Relaxed structures: LaPd4Al3

Biaxial strain was applied to LaPd4Al3 in the (0001) plane. Positive strain is tensile. Indices refer to the conventional cell of the ordered crystal (R-3m). The atoms and the rest of the lattice relaxed, so that the only stress is the imposed one.

LaPd4Al3 (C2/m), -2% biaxial strain in the (0001) plane, relaxed in r2SCAN (VASP):
{"group": "C2/m", "cell": {"a": 7.278, "b": 4.202, "c": 9.397, "beta": 104.88}, "sites": [["Al", "2d", 0, 0.5, 0.5], ["Al", "4i", 0.2357, 0, 0.7075], ["La", "2a", 0, 0, 0], ["Pd", "4i", 0.0931, 0.5, 0.7799], ["Pd", "4i", 0.1362, 0, 0.4083]]}

LaPd4Al3 (C2/m), -2% biaxial strain in the (0001) plane, relaxed in PBEsol (VASP) (doubtful: it relaxed to a cell whose proportions differ from the given one's by over 8%):
{"group": "C2/m", "cell": {"a": 7.25, "b": 4.188, "c": 9.266, "beta": 105.06}, "sites": [["Al", "2d", 0, 0.5, 0.5], ["Al", "4i", 0.2368, 0, 0.7107], ["La", "2a", 0, 0, 0], ["Pd", "4i", 0.0943, 0.5, 0.7831], ["Pd", "4i", 0.1354, 0, 0.4061]]}

LaPd4Al3 (C2/m), -1% biaxial strain in the (0001) plane, relaxed in r2SCAN (VASP):
{"group": "C2/m", "cell": {"a": 7.352, "b": 4.245, "c": 9.309, "beta": 105.22}, "sites": [["Al", "2d", 0, 0.5, 0.5], ["Al", "4i", 0.2357, 0, 0.7074], ["La", "2a", 0, 0, 0], ["Pd", "4i", 0.0932, 0.5, 0.7798], ["Pd", "4i", 0.136, 0, 0.4079]]}

LaPd4Al3 (C2/m), -1% biaxial strain in the (0001) plane, relaxed in PBEsol (VASP) (doubtful: it relaxed to a cell whose proportions differ from the given one's by over 8%):
{"group": "C2/m", "cell": {"a": 7.324, "b": 4.231, "c": 9.179, "beta": 105.38}, "sites": [["Al", "2d", 0, 0.5, 0.5], ["Al", "4i", 0.2369, 0, 0.7108], ["La", "2a", 0, 0, 0], ["Pd", "4i", 0.0943, 0.5, 0.7831], ["Pd", "4i", 0.1353, 0, 0.4057]]}

LaPd4Al3 (C2/m), +1% biaxial strain in the (0001) plane, relaxed in r2SCAN (VASP):
{"group": "C2/m", "cell": {"a": 7.501, "b": 4.331, "c": 9.151, "beta": 105.83}, "sites": [["Al", "2d", 0, 0.5, 0.5], ["Al", "4i", 0.2359, 0, 0.7076], ["La", "2a", 0, 0, 0], ["Pd", "4i", 0.0934, 0.5, 0.7803], ["Pd", "4i", 0.1356, 0, 0.4068]]}

LaPd4Al3 (C2/m), +1% biaxial strain in the (0001) plane, relaxed in PBEsol (VASP) (doubtful: it relaxed to a cell whose proportions differ from the given one's by over 8%):
{"group": "C2/m", "cell": {"a": 7.472, "b": 4.316, "c": 9.025, "beta": 105.99}, "sites": [["Al", "2d", 0, 0.5, 0.5], ["Al", "4i", 0.2371, 0, 0.7113], ["La", "2a", 0, 0, 0], ["Pd", "4i", 0.0945, 0.5, 0.7836], ["Pd", "4i", 0.1349, 0, 0.4047]]}

LaPd4Al3 (C2/m), +2% biaxial strain in the (0001) plane, relaxed in r2SCAN (VASP):
{"group": "R-3m", "cell": {"a": 4.373, "c": 26.178}, "sites": [["Al", "3b", 0, 0, 0.5], ["Al", "6c", 0, 0, 0.236], ["La", "3a", 0, 0, 0], ["Pd", "6c", 0, 0, 0.1354], ["Pd", "6c", 0, 0, 0.4064]]}

LaPd4Al3 (C2/m), +2% biaxial strain in the (0001) plane, relaxed in PBEsol (VASP) (doubtful: it relaxed to a cell whose proportions differ from the given one's by over 8%):
{"group": "C2/m", "cell": {"a": 7.546, "b": 4.359, "c": 8.958, "beta": 106.31}, "sites": [["Al", "2d", 0, 0.5, 0.5], ["Al", "4i", 0.2372, 0, 0.7117], ["La", "2a", 0, 0, 0], ["Pd", "4i", 0.0947, 0.5, 0.7841], ["Pd", "4i", 0.1347, 0, 0.4042]]}

LaPd4Al3 (C2/m), +2% biaxial strain in the (0001) plane, other dimensions held, relaxed in r2SCAN (VASP):
{"group": "C2/m", "cell": {"a": 7.575, "b": 4.373, "c": 9.238, "beta": 105.83}, "sites": [["Al", "2d", 0, 0.5, 0.5], ["Al", "4i", 0.2355, 0, 0.7064], ["La", "2a", 0, 0, 0], ["Pd", "4i", 0.0926, 0.5, 0.778], ["Pd", "4i", 0.136, 0, 0.408]]}

LaPd4Al3 (C2/m), +2% biaxial strain in the (0001) plane, other dimensions held, relaxed in PBEsol (VASP) (doubtful: it relaxed to a cell whose proportions differ from the given one's by over 8%):
{"group": "C2/m", "cell": {"a": 7.546, "b": 4.359, "c": 9.111, "beta": 105.99}, "sites": [["Al", "2d", 0, 0.5, 0.5], ["Al", "4i", 0.2366, 0, 0.7101], ["La", "2a", 0, 0, 0], ["Pd", "4i", 0.0937, 0.5, 0.7812], ["Pd", "4i", 0.1353, 0, 0.4058]]}
